Relaxed structures: BiTeCl on TiNBr

In the stack, the two sheets are strained by up to about 3% to share a cell.

The stack (Bi12Br28Cl12N28Te12Ti28), relaxed in r2SCAN+rVV10:
120
Lattice="8.5123 0 0 0.3547 21.8356 0 0 0 26.2204" pbc="T T F"
Br 6.7 0.78 7.007
Br 3.078 2.34 7.007
Br 7.967 3.9 7.007
Br 4.344 5.459 7.007
Br 0.723 7.018 7.007
Br 5.611 8.578 7.007
Br 1.989 10.138 7.007
Br 6.878 11.698 7.007
Br 3.255 13.258 7.007
Br 8.144 14.817 7.008
Br 4.522 16.377 7.007
Br 0.9 17.935 7.008
Br 5.789 19.496 7.007
Br 2.167 21.055 7.007
Ti 2.445 0.781 8.991
Ti 7.335 2.338 8.99
Ti 3.711 3.899 8.991
Ti 0.089 5.459 8.99
Ti 4.978 7.018 8.99
Ti 1.355 8.58 8.991
Ti 6.245 10.137 8.99
Ti 2.622 11.7 8.991
Ti 7.512 13.257 8.992
Ti 3.889 14.818 8.991
Ti 0.266 16.376 8.992
Ti 5.156 17.936 8.992
Ti 1.532 19.497 8.991
Ti 6.422 21.053 8.992
N 4.256 -0.001 9.398
N 0.634 1.56 9.393
N 5.522 3.117 9.393
N 1.9 4.68 9.397
N 6.789 6.238 9.388
N 3.166 7.798 9.397
N 8.057 9.36 9.392
N 4.433 10.918 9.394
N 0.81 12.478 9.397
N 5.701 14.038 9.395
N 2.077 15.597 9.398
N 6.967 17.156 9.396
N 3.344 18.717 9.398
N 8.233 20.274 9.394
N 6.701 0.779 10.085
N 3.078 2.339 10.085
N 7.968 3.899 10.084
N 4.344 5.459 10.084
N 0.722 7.018 10.085
N 5.611 8.578 10.083
N 1.988 10.138 10.085
N 6.878 11.697 10.085
N 3.254 13.258 10.084
N 8.145 14.817 10.087
N 4.522 16.377 10.085
N 0.9 17.936 10.085
N 5.789 19.496 10.086
N 2.167 21.056 10.084
Ti 0.001 0 10.489
Ti 4.89 1.558 10.492
Ti 1.266 3.12 10.491
Ti 6.156 4.677 10.484
Ti 2.534 6.24 10.493
Ti 7.423 7.797 10.484
Ti 3.8 9.359 10.491
Ti 0.177 10.918 10.492
Ti 5.066 12.477 10.489
Ti 1.444 14.039 10.495
Ti 6.333 15.595 10.492
Ti 2.711 17.158 10.494
Ti 7.601 18.715 10.492
Ti 3.977 20.276 10.495
Br 6.788 6.239 12.449
Br 4.259 0.003 12.482
Br 0.637 1.548 12.466
Br 5.532 3.125 12.466
Br 1.898 4.673 12.479
Br 3.168 7.804 12.478
Br 8.045 9.352 12.466
Br 4.43 10.928 12.466
Br 0.809 12.474 12.481
Br 5.692 14.041 12.47
Br 2.079 15.596 12.479
Br 6.967 17.157 12.478
Br 3.343 18.716 12.479
Br 8.241 20.272 12.469
Cl 0.357 2.617 15.831
Cl 4.606 2.599 15.832
Cl 2.547 6.244 15.823
Cl 0.489 9.89 15.832
Cl 4.738 9.871 15.831
Cl 2.669 13.521 15.809
Cl 6.931 13.518 15.825
Cl 0.598 17.166 15.81
Cl 4.851 17.158 15.81
Cl 2.779 20.803 15.809
Cl 7.03 20.806 15.826
Cl 6.804 6.244 15.853
Bi 0.55 14.729 17.45
Bi 4.804 14.73 17.449
Bi 2.737 18.368 17.447
Bi 0.315 0.171 17.453
Bi 4.569 0.171 17.451
Bi 2.501 3.811 17.454
Bi 6.757 3.81 17.459
Bi 0.433 7.451 17.458
Bi 4.686 7.451 17.456
Bi 2.617 11.091 17.452
Bi 6.875 11.091 17.455
Bi 6.993 18.368 17.45
Te 2.443 1.373 19.228
Te 6.701 1.372 19.228
Te 0.375 5.013 19.229
Te 4.631 5.012 19.23
Te 2.563 8.654 19.23
Te 6.82 8.653 19.229
Te 0.495 12.293 19.227
Te 4.752 12.293 19.228
Te 2.683 15.931 19.226
Te 6.939 15.931 19.226
Te 0.613 19.57 19.226
Te 4.868 19.569 19.227
